Relaxed structures from a DFT study of the aqueous cleavage of the Si-N bond of Si(NHSiH3)(OSiH3)(OH)-NHSiH3 (a cluster model of silicon oxynitride) by HF; 3 further explicit waters

They can include metastable forms and fragments. Learned potentials proposed many of the starting structures.

The reactants' complex (1 F, 19 H, 2 N, 5 O and 4 Si atoms, singlet), relaxed in B3LYP-D4 in a continuum of water:
31
pbc="F F F"
O 0.788 1.118 -1.592
Si 0.18 1.003 -0.113
N 0.583 2.318 0.877
Si -0.485 3.284 1.859
O -1.42 0.815 -0.004
Si -2.948 0.479 -0.516
N 0.844 -0.526 0.631
Si 1.243 -0.505 2.403
F 1.349 -0.872 -2.948
O 2.887 -1.595 -0.97
O -0.8 -2.302 -2.63
O -1.004 -2.509 0.059
H 1.004 0.304 -2.179
H 1.539 2.672 0.802
H -1.298 2.417 2.744
H 0.364 4.184 2.674
H -1.415 4.104 1.041
H -3.701 1.751 -0.615
H -2.902 -0.183 -1.84
H -3.592 -0.41 0.476
H 0.142 -1.304 0.456
H 1.515 -1.91 2.771
H 0.061 0.022 3.11
H 2.434 0.344 2.579
H 1.694 -0.854 0.095
H 3.71 -1.087 -1.018
H 2.391 -1.372 -1.805
H -1.539 -1.752 -2.934
H 0.017 -1.751 -2.791
H -0.954 -2.492 -0.935
H -0.688 -3.389 0.315

The products' complex (1 F, 19 H, 2 N, 5 O and 4 Si atoms, singlet), relaxed in B3LYP-D4 in a continuum of water:
31
pbc="F F F"
O 0.172 -0.177 0.169
Si 1.207 -0.645 -0.936
N 0.403 -1.269 -2.311
Si -1.306 -1.368 -2.582
O 2.338 -1.699 -0.39
Si 2.575 -2.952 0.651
N -1.402 1.943 0.055
Si -0.605 3.131 -1.058
F 2.128 0.609 -1.428
O -1.301 -2.043 1.437
O 0.974 0.725 2.549
O -1.03 2.566 2.795
H -0.822 1.03 0.078
H 0.986 -1.663 -3.051
H -1.517 -1.828 -3.976
H -1.978 -2.323 -1.659
H -1.962 -0.049 -2.396
H 1.691 -4.09 0.295
H 3.991 -3.371 0.542
H 2.285 -2.526 2.042
H -1.42 2.279 1.048
H -1.471 4.324 -1.126
H 0.704 3.424 -0.445
H -0.478 2.457 -2.363
H -2.364 1.703 -0.217
H -0.767 -1.358 0.952
H -1.774 -2.517 0.737
H 0.712 0.345 1.663
H 0.937 -0.021 3.166
H -0.272 1.927 2.81
H -0.631 3.436 2.95

An intermediate (1 F, 19 H, 2 N, 5 O and 4 Si atoms, singlet), relaxed in B3LYP-D4 in a continuum of water:
31
pbc="F F F"
O 1.027 0.871 -0.27
Si 0.177 -0.553 -0.118
N -1.473 -0.586 0.378
Si -2.051 -0.879 1.983
O 0.922 -1.933 -0.684
Si 1.65 -3.247 -0.015
N -0.385 -0.273 -2.037
Si -0.828 -1.772 -2.937
F 0.7 -0.828 1.493
O -0.453 3.129 -0.748
O 2.134 2.063 1.909
O 0.152 3.96 1.807
H 0.101 2.313 -0.68
H -2.207 -0.405 -0.304
H -3.537 -0.84 1.913
H -1.653 -2.208 2.511
H -1.616 0.146 2.966
H 2.918 -2.875 0.658
H 0.755 -3.914 0.963
H 1.947 -4.189 -1.12
H 0.421 0.167 -2.498
H -1.567 -2.672 -2.033
H -1.706 -1.36 -4.058
H 0.407 -2.38 -3.465
H -1.125 0.437 -2.095
H -0.101 3.777 0.868
H -0.044 3.654 -1.453
H 2.04 1.544 2.721
H 1.472 1.197 0.554
H 0.467 4.876 1.812
H 1.454 2.78 1.979

An intermediate (1 F, 19 H, 2 N, 5 O and 4 Si atoms, singlet), relaxed in B3LYP-D4 in a continuum of water:
31
pbc="F F F"
O 0.867 1.357 0.157
Si 0.22 -0.077 -0.374
N -0.394 0.903 -2.008
Si -1.83 0.199 -2.843
O -1.397 -0.312 -0.051
Si -2.295 -1.192 1.009
N 1.1 -1.2 -1.341
Si 1.956 -2.598 -0.782
F 0.694 -0.951 1.057
O 0.914 -0.531 3.743
O 2.141 1.634 2.547
O -0.713 3.524 -0.388
H 1.326 1.383 1.035
H -0.634 1.858 -1.699
H -1.787 0.671 -4.247
H -3.043 0.705 -2.178
H -1.734 -1.272 -2.809
H -1.943 -2.632 0.938
H -2.104 -0.712 2.399
H -3.716 -1.02 0.625
H 1.154 -1.053 -2.346
H 2.515 -3.26 -1.991
H 3.088 -2.277 0.124
H 1.083 -3.576 -0.086
H 0.047 -0.348 4.136
H 0.719 -0.795 2.82
H 0.391 1.037 -2.657
H 1.722 0.954 3.126
H 1.89 2.487 2.933
H -0.057 2.858 -0.074
H -0.18 4.236 -0.774
